Relaxed point defects in Be3N2 (P63/mmc)

Each is one defect in a periodic cell, named by the atoms that it adds and removes. Nearby atoms may have rearranged, and its site needn't be the most stable one. Unless it was free, the lattice is the bulk crystal's, which may come from another functional.

One N vacancy (Be72N47, charge -1), loosely relaxed in r2SCAN:
119
Lattice="0 0 9.7283 8.5088 4.9126 0 0 9.8251 0" pbc="T T T"
N 4.254 2.456 0
N 0.001 4.913 0.001
N 5.571 4.898 0.024
N 7.116 7.329 0.005
N 5.689 9.8 0
N 7.029 12.203 0.017
Be 6.973 4.025 0.667
Be 5.696 6.531 0.732
Be 8.505 11.498 0.732
Be 0.236 1.572 0.784
Be 2.871 1.657 0.791
Be 1.439 4.103 0.758
Be 4.236 4.094 0.767
Be 2.844 6.564 0.751
Be 4.277 9.016 0.759
Be 7.105 9.007 0.75
Be 1.479 9.238 0.781
Be 5.667 11.453 0.767
Be 0.049 0.028 2.295
Be 1.431 7.397 2.327
Be 7.121 7.363 2.316
N 0.031 1.665 2.441
N 1.429 4.113 2.441
N 4.262 4.101 2.442
Be 0.009 4.929 2.394
Be 2.845 4.928 2.444
Be 5.687 4.918 2.381
N 0.012 6.566 2.412
N 2.846 6.562 2.419
N 5.691 6.552 2.413
Be 4.272 7.369 2.408
N 1.457 9.019 2.441
N 4.278 9.007 2.441
N 7.107 9.007 2.419
Be 5.692 9.824 2.439
N 5.681 11.465 2.441
Be 7.102 12.29 2.395
N 7.115 13.932 2.366
Be 1.441 2.48 2.511
Be 4.269 2.466 2.479
Be 2.868 9.831 2.496
N 2.856 11.473 2.459
Be 1.402 4.126 4.115
Be 4.259 4.113 4.106
Be 7.125 4.116 4.063
Be 8.502 6.536 4.092
Be 0.016 6.57 4.084
Be 2.817 6.579 4.087
Be 5.702 6.55 4.084
Be 1.403 9.009 4.092
Be 4.27 8.98 4.116
Be 7.106 8.974 4.086
Be 2.834 11.458 4.131
Be 5.689 11.453 4.105
N 0.001 0 4.864
N 1.418 2.455 4.867
N 0.001 4.912 4.865
N 2.832 4.923 4.862
N 5.676 4.912 4.863
N 1.416 7.373 4.862
N 4.255 7.368 4.863
N 7.093 7.365 4.865
N 2.833 9.826 4.873
N 5.678 9.815 4.864
N 4.255 12.281 4.864
N 7.091 12.283 4.855
Be 2.818 3.283 5.622
Be 7.11 5.731 5.634
Be 1.405 5.764 5.643
Be 4.235 5.76 5.613
Be 0.008 8.2 5.634
Be 2.809 8.186 5.644
Be 5.691 8.16 5.641
Be 8.495 8.165 5.643
Be 4.252 10.625 5.623
Be 7.106 10.612 5.612
Be 5.677 13.1 5.596
Be 1.385 0.801 5.664
Be 4.24 2.447 7.248
Be 5.642 4.907 7.21
Be 7.068 12.256 7.223
Be 1.408 2.447 7.346
N 2.828 3.274 7.286
N 5.654 3.265 7.268
Be 2.819 4.914 7.292
N 1.403 5.731 7.311
N 4.233 5.731 7.287
N 7.054 5.72 7.285
Be 4.237 7.369 7.326
N 2.818 8.186 7.315
N 5.664 8.175 7.309
N 8.498 8.172 7.316
Be 2.822 9.821 7.337
Be 5.664 9.809 7.288
Be 8.501 9.81 7.323
N 4.248 10.637 7.287
N 7.08 10.624 7.286
N 8.478 13.073 7.285
N 1.394 0.806 7.362
Be 8.462 4.885 7.422
Be 7.08 7.34 7.403
Be 1.387 7.375 7.417
Be 5.64 3.257 8.936
Be 7.029 5.475 8.94
Be 8.255 13.182 8.938
Be 0.005 3.245 8.996
Be 2.845 3.286 8.96
Be 1.404 5.731 8.98
Be 4.238 5.72 8.969
Be 2.815 8.208 8.994
Be 5.667 8.174 8.978
Be 4.271 10.645 8.961
Be 7.072 10.633 8.969
Be 1.534 10.707 9.063
N 1.481 2.533 9.708
N 2.821 4.936 9.727
N 1.397 7.412 9.727
N 4.255 7.369 9.727
N 2.937 9.84 9.713

One N vacancy (Be72N47, charge -3), loosely relaxed in r2SCAN:
119
Lattice="0 0 9.7283 8.5088 4.9126 0 0 9.8251 0" pbc="T T T"
N 5.602 4.84 0.026
N 0.003 4.909 0.001
N 2.845 4.911 0.006
N 7.119 7.473 0.03
N 7.028 12.169 0.004
N 4.26 12.282 -0.001
Be 0.581 9.49 0.519
Be 2.834 1.679 0.726
Be 5.853 6.447 0.685
Be 2.825 6.545 0.697
Be 4.254 9.017 0.697
Be 8.471 11.443 0.727
Be 0.041 1.696 0.795
Be 1.437 4.104 0.766
Be 4.253 4.07 0.766
Be 7.108 9.023 0.767
Be 5.669 11.433 0.767
Be 7.06 13.854 0.795
Be 1.388 7.456 2.144
Be 2.747 9.808 2.132
Be 4.27 7.36 2.246
Be 8.372 4.99 2.271
N 1.313 9.068 2.311
N 2.815 1.641 2.408
N 1.409 4.122 2.447
N 4.213 4.098 2.449
Be 2.817 4.949 2.415
Be 5.632 4.905 2.42
N 5.687 6.542 2.402
N 2.821 6.586 2.377
Be 7.077 7.409 2.415
N 4.217 9 2.377
N 7.066 9.041 2.45
Be 5.631 9.824 2.434
N 5.643 11.456 2.449
N 8.497 11.479 2.411
Be 1.409 2.48 2.497
Be 4.229 2.456 2.454
N 7.004 4.066 2.492
N 8.487 6.636 2.49
Be 8.496 9.847 2.451
Be 7.066 12.274 2.474
Be 1.373 9.037 3.986
Be 1.407 4.101 4.12
Be 4.24 4.12 4.117
Be 7.088 4.12 4.118
Be 5.686 6.543 4.096
Be 8.481 6.536 4.116
Be 0.051 6.59 4.075
Be 2.836 6.612 4.055
Be 4.198 8.974 4.054
Be 7.065 9 4.117
Be 2.828 11.396 4.073
Be 5.663 11.472 4.121
N 1.43 7.374 4.848
N 2.841 9.814 4.849
N 0.001 0 4.867
N 1.424 2.462 4.858
N 4.255 2.456 4.863
N 0.001 4.912 4.865
N 2.842 4.922 4.868
N 5.672 4.924 4.883
N 4.255 7.369 4.862
N 7.081 7.361 4.885
N 5.67 9.815 4.864
N 7.088 12.274 4.871
Be 2.846 3.261 5.607
Be 5.68 3.334 5.649
Be 1.446 5.737 5.612
Be 8.467 8.148 5.649
Be 0.038 8.201 5.615
Be 2.825 8.195 5.639
Be 1.425 10.612 5.616
Be 4.266 10.618 5.613
Be 7.107 10.639 5.607
Be 7.144 5.7 5.74
Be 4.305 5.767 5.671
Be 5.668 8.127 5.671
N 0.023 8.1 7.244
N 1.506 10.672 7.246
Be 7.101 12.255 7.23
Be 1.447 2.463 7.265
N 0.014 3.257 7.315
N 2.87 3.279 7.279
Be 0.016 4.889 7.268
Be 2.879 4.911 7.283
N 1.445 5.693 7.278
N 4.293 5.735 7.348
Be 1.435 7.325 7.331
N 2.823 8.196 7.335
N 5.689 8.155 7.348
Be 2.882 9.833 7.326
Be 5.695 9.79 7.292
N 4.3 10.64 7.28
N 7.105 10.614 7.279
Be 4.283 12.28 7.277
N 5.697 13.097 7.315
N 7.199 5.67 7.421
Be 4.239 7.378 7.515
Be 0.151 9.739 7.472
Be 5.755 4.926 7.566
Be 7.12 7.291 7.563
Be 1.454 0.895 8.943
Be 8.46 13.03 8.94
Be 0.041 3.292 9
Be 2.85 3.305 8.961
Be 1.408 5.707 8.962
Be 4.262 5.71 9.026
Be 5.696 8.193 9.025
Be 2.61 8.317 9.049
Be 7.075 10.626 8.962
Be 4.269 10.663 8.964
Be 5.685 13.056 8.999
Be 7.791 5.319 9.147
N 1.486 2.566 9.718
N 1.395 7.25 9.692
N 4.267 7.362 9.727
N 5.675 9.819 9.726
N 2.924 9.9 9.698

One N vacancy (Be72N47, charge -2, atomic moments summing to 0.6 μB), loosely relaxed in r2SCAN:
119
Lattice="0 0 9.7283 8.5088 4.9126 0 0 9.8251 0" pbc="T T T"
N 5.635 4.845 0.016
N 0.003 4.906 0
N 2.855 4.922 0.005
N 7.133 7.436 0.019
N 7.023 12.155 0.003
Be 0.648 9.452 0.579
Be 2.852 1.691 0.738
Be 2.83 6.544 0.707
Be 5.819 6.464 0.691
Be 4.258 9.014 0.707
Be 8.474 11.423 0.738
Be 0.105 1.734 0.77
Be 1.446 4.115 0.77
Be 4.264 4.073 0.768
Be 7.113 9.01 0.769
Be 5.667 11.422 0.771
Be 7.058 13.786 0.771
Be 1.393 7.444 2.149
Be 2.758 9.809 2.139
Be 4.266 7.363 2.273
N 1.312 9.066 2.309
N 2.823 1.637 2.412
N 4.228 4.099 2.445
Be 2.824 4.944 2.421
Be 5.647 4.907 2.414
Be 8.402 4.973 2.401
N 5.685 6.543 2.399
N 2.823 6.582 2.383
Be 7.083 7.393 2.406
N 4.22 9.003 2.384
N 7.074 9.026 2.446
Be 5.64 9.819 2.438
N 8.502 11.475 2.414
Be 1.424 2.48 2.507
Be 4.236 2.457 2.461
N 1.413 4.119 2.45
N 7.027 4.065 2.473
N 8.501 6.617 2.471
Be 8.499 9.841 2.461
N 5.648 11.454 2.451
Be 7.072 12.263 2.485
Be 1.398 9.02 4.005
Be 1.413 4.105 4.121
Be 4.244 4.121 4.111
Be 7.075 4.107 4.122
Be 5.678 6.548 4.089
Be 0.051 6.58 4.077
Be 2.835 6.606 4.059
Be 8.486 6.553 4.12
Be 4.203 8.979 4.059
Be 7.064 8.997 4.112
Be 2.839 11.4 4.074
Be 5.662 11.464 4.122
N 0.001 0 4.863
N 1.421 2.455 4.858
N 0.001 4.912 4.863
N 2.842 4.922 4.868
N 5.675 4.923 4.877
N 1.426 7.379 4.852
N 4.254 7.37 4.861
N 7.084 7.36 4.878
N 2.833 9.814 4.854
N 5.668 9.815 4.864
N 4.255 12.281 4.862
N 7.091 12.28 4.872
Be 2.846 3.265 5.605
Be 5.669 3.329 5.648
Be 1.446 5.744 5.616
Be 0.032 8.189 5.616
Be 2.83 8.191 5.646
Be 8.467 8.161 5.646
Be 1.434 10.622 5.616
Be 4.262 10.616 5.616
Be 7.102 10.636 5.604
Be 7.117 5.716 5.712
Be 4.299 5.765 5.664
Be 5.667 8.134 5.664
Be 7.091 12.257 7.225
Be 1.44 2.47 7.254
N 0.011 3.262 7.309
N 2.864 3.28 7.276
Be 0.013 4.896 7.262
Be 2.871 4.915 7.274
N 1.438 5.707 7.281
N 4.287 5.735 7.339
Be 1.427 7.341 7.344
N 0.01 8.126 7.27
N 2.822 8.196 7.337
N 5.687 8.158 7.339
Be 2.866 9.831 7.334
Be 5.689 9.795 7.288
N 4.286 10.639 7.281
N 7.101 10.618 7.276
N 1.478 10.668 7.27
Be 4.275 12.278 7.271
N 5.689 13.098 7.31
N 7.187 5.676 7.407
Be 0.106 9.765 7.365
Be 5.74 4.924 7.548
Be 7.115 7.306 7.543
Be 4.24 7.377 7.485
Be 1.461 0.944 8.976
Be 0.043 3.309 8.985
Be 2.853 3.316 8.957
Be 1.408 5.715 8.958
Be 4.26 5.715 9.013
Be 5.691 8.192 9.012
Be 2.657 8.294 9.049
Be 7.07 10.614 8.957
Be 4.263 10.659 8.96
Be 5.669 13.044 8.985
Be 8.414 12.999 8.973
Be 7.689 5.383 9.124
N 1.492 2.579 9.718
N 1.387 7.274 9.699
N 4.267 7.362 9.724
N 5.673 9.806 9.726
N 2.906 9.898 9.705
N 4.262 12.282 9.727

One N vacancy (Be72N47, atomic moments summing to 0.6 μB), loosely relaxed in r2SCAN:
119
Lattice="0 0 9.7283 8.5088 4.9126 0 0 9.8251 0" pbc="T T T"
N 5.613 4.905 0.002
N 7.051 12.237 0
Be 6.983 4.033 0.711
Be 0.106 1.669 0.755
Be 2.873 1.661 0.783
Be 1.429 4.109 0.763
Be 4.243 4.101 0.766
Be 5.664 6.542 0.762
Be 2.841 6.561 0.76
Be 4.274 9.01 0.763
Be 7.101 9.008 0.761
Be 1.494 9.088 0.755
Be 5.673 11.453 0.767
Be 8.494 11.463 0.762
Be 0.012 0.008 2.326
N 0.014 1.645 2.418
N 2.846 1.646 2.445
N 1.423 4.103 2.438
N 4.255 4.1 2.436
N 7.095 4.098 2.391
Be 0.003 4.917 2.437
Be 2.837 4.923 2.442
Be 5.674 4.918 2.433
N 0.002 6.555 2.427
N 2.836 6.56 2.426
N 5.677 6.552 2.427
Be 1.417 7.383 2.388
Be 4.259 7.372 2.439
Be 7.101 7.365 2.387
N 1.432 9.017 2.419
N 4.262 9.008 2.438
N 7.097 9.005 2.427
Be 5.679 9.824 2.442
N 5.677 11.463 2.437
Be 7.095 12.284 2.439
Be 1.43 2.467 2.463
Be 4.263 2.463 2.46
Be 2.851 9.835 2.454
Be 2.832 1.636 4.116
Be 1.412 4.106 4.109
Be 4.253 4.102 4.103
Be 7.11 4.108 4.081
Be 8.506 6.534 4.09
Be 0.009 6.564 4.098
Be 2.825 6.564 4.095
Be 5.687 6.552 4.098
Be 1.403 9.015 4.09
Be 4.259 8.999 4.109
Be 7.095 8.993 4.096
Be 5.676 11.46 4.103
N -0.001 0.001 4.863
N 1.415 2.454 4.866
N 4.254 2.458 4.863
N 0 4.914 4.864
N 2.833 4.919 4.863
N 5.677 4.915 4.855
N 1.414 7.376 4.863
N 4.254 7.371 4.863
N 7.093 7.364 4.861
N 2.831 9.827 4.87
N 5.674 9.822 4.863
N 7.093 12.287 4.854
Be 1.397 0.81 5.643
Be 2.829 3.28 5.621
Be 5.678 3.28 5.608
Be 1.413 5.749 5.629
Be 4.249 5.742 5.615
Be 7.104 5.726 5.635
Be 0 8.204 5.635
Be 2.819 8.189 5.626
Be 5.683 8.177 5.629
Be 8.5 8.174 5.626
Be 4.254 10.639 5.621
Be 7.095 10.638 5.615
N 1.412 0.818 7.333
Be 1.414 2.457 7.297
Be 4.244 2.452 7.257
N 2.832 3.279 7.287
N 5.661 3.271 7.279
Be 2.827 4.917 7.28
Be 5.657 4.907 7.27
N 1.41 5.737 7.298
N 4.245 5.732 7.286
N 7.076 5.724 7.306
Be 1.407 7.377 7.342
Be 4.249 7.369 7.283
Be 7.09 7.358 7.341
N 2.831 8.189 7.297
N 5.671 8.181 7.297
N 8.505 8.185 7.297
Be 2.833 9.824 7.29
Be 5.671 9.819 7.279
Be 8.504 9.823 7.278
N 4.253 10.641 7.287
N 7.086 10.639 7.286
Be 7.076 12.274 7.274
N 8.493 13.094 7.306
Be 8.495 4.907 7.396
Be 5.632 3.255 8.941
Be 1.525 0.881 9.013
Be 0.012 3.28 8.962
Be 2.837 3.288 8.958
Be 1.406 5.731 8.964
Be 4.233 5.731 8.961
Be 7.015 5.655 8.97
Be 2.843 8.199 8.962
Be 5.664 8.181 8.964
Be 4.264 10.641 8.958
Be 7.079 10.628 8.961
Be 8.404 13.075 8.971
N 1.456 2.503 9.719
N 4.254 2.458 9.727
N 2.82 4.939 9.727
N 7.117 7.324 9.725
N 1.39 7.418 9.725
N 4.253 7.37 9.726
N 2.895 9.836 9.722
N 5.688 9.801 9.727
N 8.508 9.827 9.727

One N vacancy (Be72N47, charge +2, atomic moments summing to 0.4 μB), relaxed in r2SCAN:
119
Lattice="0 0 9.7283 8.5088 4.9126 0 0 9.8251 0" pbc="T T T"
N 4.254 2.456 0
N 7.102 7.347 -0.001
N 1.406 7.39 -0.001
Be 2.855 1.648 0.805
Be 6.888 3.977 0.818
Be 1.419 4.109 0.773
Be 4.241 4.085 0.775
Be 2.848 6.538 0.774
Be 5.649 6.56 0.805
Be 8.507 6.782 0.817
Be 1.618 8.888 0.817
Be 4.268 8.999 0.773
Be 7.087 9.021 0.774
Be 8.507 11.436 0.804
Be 5.658 11.454 0.775
Be -0.001 -0.001 2.414
N 1.418 4.091 2.437
N 4.254 4.094 2.438
N 7.087 4.091 2.425
Be 2.836 4.912 2.45
N 2.832 6.55 2.438
N 8.508 6.553 2.424
N 1.421 9.004 2.424
N 4.252 9.006 2.437
N 7.089 9.003 2.438
Be 5.671 9.824 2.45
N 5.674 11.462 2.438
N 2.839 1.639 2.452
Be 1.434 2.459 2.496
Be 5.66 4.924 2.5
N 5.667 6.551 2.452
Be 1.411 7.352 2.495
Be 4.248 7.37 2.47
Be 7.074 7.371 2.495
Be 2.847 9.837 2.497
Be 8.508 9.818 2.471
N 8.508 11.456 2.452
Be 4.259 12.283 2.471
Be 7.095 12.265 2.499
Be 2.848 1.644 4.117
Be 1.423 4.102 4.103
Be 4.242 4.093 4.104
Be -0.001 6.535 4.117
Be 2.84 6.54 4.104
Be 8.508 6.544 4.11
Be 5.659 6.557 4.117
Be 1.412 9.007 4.11
Be 4.265 9.006 4.103
Be 7.084 9.014 4.104
Be 5.667 11.452 4.104
Be 7.095 13.92 4.11
N -0.001 -0.001 4.863
N 1.416 2.452 4.862
N 4.254 2.456 4.864
N 0 4.912 4.863
N 2.836 4.912 4.863
N 5.676 4.912 4.86
N 1.415 7.372 4.865
N 4.254 7.369 4.863
N 7.092 7.364 4.864
N 2.832 9.824 4.861
N 5.672 9.824 4.863
N 7.092 12.284 4.862
Be 1.414 0.816 5.616
Be 0.001 3.289 5.608
Be 2.84 3.285 5.622
Be 5.661 3.269 5.608
Be 1.424 5.722 5.622
Be 4.244 5.73 5.622
Be 7.094 5.728 5.616
Be 2.849 8.181 5.609
Be 5.668 8.197 5.622
Be 4.265 10.642 5.622
Be 7.085 10.634 5.622
Be 8.508 13.105 5.617
Be 1.413 2.471 7.229
Be 5.661 4.899 7.234
Be 1.434 7.366 7.226
Be 7.096 7.384 7.227
Be 2.847 9.812 7.231
Be 7.074 12.277 7.232
Be -0.001 -0.001 7.311
N 1.421 0.82 7.301
Be 4.249 2.453 7.25
N 0 3.28 7.273
N 2.835 3.274 7.287
N 5.668 3.272 7.273
Be 0.001 4.918 7.256
Be 2.836 4.912 7.275
N 1.419 5.733 7.288
N 4.256 5.73 7.288
N 7.087 5.733 7.302
Be 4.26 7.366 7.254
N 0 8.183 7.302
N 2.841 8.185 7.274
N 5.675 8.187 7.288
Be 5.672 9.825 7.275
N 4.253 10.642 7.287
N 7.091 10.645 7.288
Be 1.618 0.934 8.908
Be 0 3.3 8.921
Be 5.652 3.262 8.921
Be 6.891 5.849 8.909
Be 0.002 7.954 8.909
Be 2.858 8.174 8.921
Be 2.851 3.282 8.951
Be 1.422 5.715 8.952
Be 4.239 5.738 8.953
Be 5.661 8.198 8.952
Be 7.089 10.627 8.953
Be 4.268 10.653 8.951
N 1.404 2.433 9.727
N -0.001 4.912 9.727
N 2.836 4.912 9.727
N 5.699 4.912 9.725
N 4.254 7.368 9.727
N 2.809 9.824 9.727
N 5.672 9.824 9.727
N 7.104 12.304 9.726
